Relaxed structures from a DFT study of CH2NH2 adsorbed on N/Ti-terminated TiN(100)

They can include metastable forms and reference structures, such as a clean host or a free molecule. Learned potentials proposed many of the starting structures, and made any amorphous part.

A slab (CH4N49Ti48), relaxed in rev-vdW-DF2 with the first 48 atoms held:
102
Lattice="10.7848 0 0 -4.148 9.9552 0 0 0 22.5" pbc="T T F"
N 0.01 0 6
Ti 2.084 0.415 6
N 4.158 0.83 6
Ti 6.232 1.244 6
N 8.306 1.659 6
Ti -0.405 2.074 6
N 1.669 2.489 6
Ti 3.743 2.904 6
N 5.817 3.318 6
Ti 7.891 3.733 6
N -0.82 4.148 6
Ti 1.254 4.563 6
N 3.328 4.978 6
Ti 5.402 5.392 6
N 7.476 5.807 6
Ti -1.234 6.222 6
N 0.84 6.637 6
Ti 2.914 7.052 6
N 4.988 7.466 6
Ti 7.062 7.881 6
N -1.649 8.296 6
Ti 0.425 8.711 6
N 2.499 9.126 6
Ti 4.573 9.54 6
Ti 0.01 0 8.115
N 2.084 0.415 8.115
Ti 4.158 0.83 8.115
N 6.232 1.244 8.115
Ti 8.306 1.659 8.115
N -0.405 2.074 8.115
Ti 1.669 2.489 8.115
N 3.743 2.904 8.115
Ti 5.817 3.318 8.115
N 7.891 3.733 8.115
Ti -0.82 4.148 8.115
N 1.254 4.563 8.115
Ti 3.328 4.978 8.115
N 5.402 5.392 8.115
Ti 7.476 5.807 8.115
N -1.234 6.222 8.115
Ti 0.84 6.637 8.115
N 2.914 7.052 8.115
Ti 4.988 7.466 8.115
N 7.062 7.881 8.115
Ti -1.649 8.296 8.115
N 0.425 8.711 8.115
Ti 2.499 9.126 8.115
N 4.573 9.54 8.115
Ti 2.056 0.408 10.226
N 4.151 0.828 10.242
Ti 6.232 1.248 10.219
N 8.307 1.655 10.243
Ti -0.402 2.048 10.226
Ti 3.745 2.906 10.223
N 5.817 3.324 10.241
Ti 7.891 3.729 10.214
N -0.818 4.142 10.242
Ti 1.256 4.566 10.223
N 3.33 4.979 10.249
Ti 5.398 5.41 10.233
N 7.476 5.812 10.242
Ti -1.231 6.224 10.219
N 0.845 6.639 10.242
Ti 2.932 7.054 10.232
Ti 7.044 7.904 10.221
N -1.653 8.296 10.241
Ti 0.421 8.709 10.215
N 2.503 9.127 10.24
Ti 4.602 9.534 10.223
N 1.669 2.488 10.25
N 4.99 7.469 10.253
N -4.139 9.953 10.257
Ti 4.158 0.831 12.232
Ti 8.301 1.666 12.231
Ti 1.667 2.486 12.245
Ti 5.817 3.319 12.234
Ti -0.819 4.15 12.232
Ti 3.33 4.982 12.244
Ti 7.484 5.798 12.225
Ti 0.839 6.638 12.234
Ti -1.643 8.294 12.228
Ti 2.486 9.129 12.221
Ti 5.003 7.473 12.348
N 7.092 7.856 12.308
N 4.539 9.561 12.317
Ti 0.004 0.001 12.431
N 2.086 0.412 12.396
N 6.227 1.247 12.386
N -0.409 2.076 12.397
N 3.742 2.905 12.389
N 7.893 3.734 12.383
N 1.256 4.562 12.389
N 5.41 5.392 12.403
N -1.23 6.22 12.386
N 2.912 7.059 12.403
N 0.424 8.713 12.383
N 5.333 8.108 14.509
C 6.296 9.283 14.543
H 4.414 8.423 14.834
H -3.535 8.919 14.958
H 10.059 0.094 15.239
H 5.617 7.373 15.165

A slab (CH4N49Ti48), relaxed in rev-vdW-DF2 with the first 48 atoms held:
102
Lattice="10.7848 0 0 -4.148 9.9552 0 0 0 22.5" pbc="T T F"
N 0.01 0 6
Ti 2.084 0.415 6
N 4.158 0.83 6
Ti 6.232 1.244 6
N 8.306 1.659 6
Ti -0.405 2.074 6
N 1.669 2.489 6
Ti 3.743 2.904 6
N 5.817 3.318 6
Ti 7.891 3.733 6
N -0.82 4.148 6
Ti 1.254 4.563 6
N 3.328 4.978 6
Ti 5.402 5.392 6
N 7.476 5.807 6
Ti -1.234 6.222 6
N 0.84 6.637 6
Ti 2.914 7.052 6
N 4.988 7.466 6
Ti 7.062 7.881 6
N -1.649 8.296 6
Ti 0.425 8.711 6
N 2.499 9.126 6
Ti 4.573 9.54 6
Ti 0.01 0 8.115
N 2.084 0.415 8.115
Ti 4.158 0.83 8.115
N 6.232 1.244 8.115
Ti 8.306 1.659 8.115
N -0.405 2.074 8.115
Ti 1.669 2.489 8.115
N 3.743 2.904 8.115
Ti 5.817 3.318 8.115
N 7.891 3.733 8.115
Ti -0.82 4.148 8.115
N 1.254 4.563 8.115
Ti 3.328 4.978 8.115
N 5.402 5.392 8.115
Ti 7.476 5.807 8.115
N -1.234 6.222 8.115
Ti 0.84 6.637 8.115
N 2.914 7.052 8.115
Ti 4.988 7.466 8.115
N 7.062 7.881 8.115
Ti -1.649 8.296 8.115
N 0.425 8.711 8.115
Ti 2.499 9.126 8.115
N 4.573 9.54 8.115
N 0.004 0.004 10.246
Ti 2.069 0.407 10.219
N 4.16 0.83 10.242
Ti 6.259 1.271 10.223
Ti -0.437 2.061 10.226
N 1.669 2.488 10.246
Ti 3.771 2.916 10.231
Ti 7.877 3.698 10.223
N -0.82 4.147 10.243
Ti 1.268 4.57 10.221
N 3.334 4.974 10.245
Ti 5.401 5.362 10.231
N 7.477 5.805 10.242
Ti -1.227 6.232 10.22
N 0.842 6.635 10.241
Ti 2.912 7.037 10.221
N 4.988 7.467 10.246
Ti 7.063 7.898 10.219
N -1.651 8.297 10.239
Ti 0.419 8.7 10.22
N 2.499 9.126 10.243
Ti 4.573 9.575 10.226
N 8.303 1.661 10.257
N 5.822 3.315 10.25
Ti 0.005 0.003 12.245
Ti 4.149 0.821 12.222
Ti 1.671 2.489 12.231
Ti -0.813 4.154 12.229
Ti 3.334 4.974 12.243
Ti 7.481 5.819 12.222
Ti 0.842 6.635 12.236
Ti 4.988 7.464 12.231
Ti -1.651 8.297 12.235
Ti 2.496 9.118 12.229
N 6.207 1.21 12.315
Ti 5.83 3.31 12.347
N 7.913 3.77 12.315
N 2.081 0.415 12.386
Ti 8.302 1.662 12.431
N -0.402 2.082 12.396
N 3.742 2.893 12.401
N 1.258 4.561 12.387
N 5.412 5.398 12.401
N -1.233 6.223 12.388
N 2.917 7.049 12.387
N 7.06 7.884 12.386
N 0.424 8.709 12.388
N 4.567 9.535 12.396
C 7.678 2.076 14.543
N 6.412 2.924 14.507
H 5.657 2.453 15.014
H 6.564 3.805 15.006
H 7.461 1.151 15.103
H 8.448 2.625 15.111
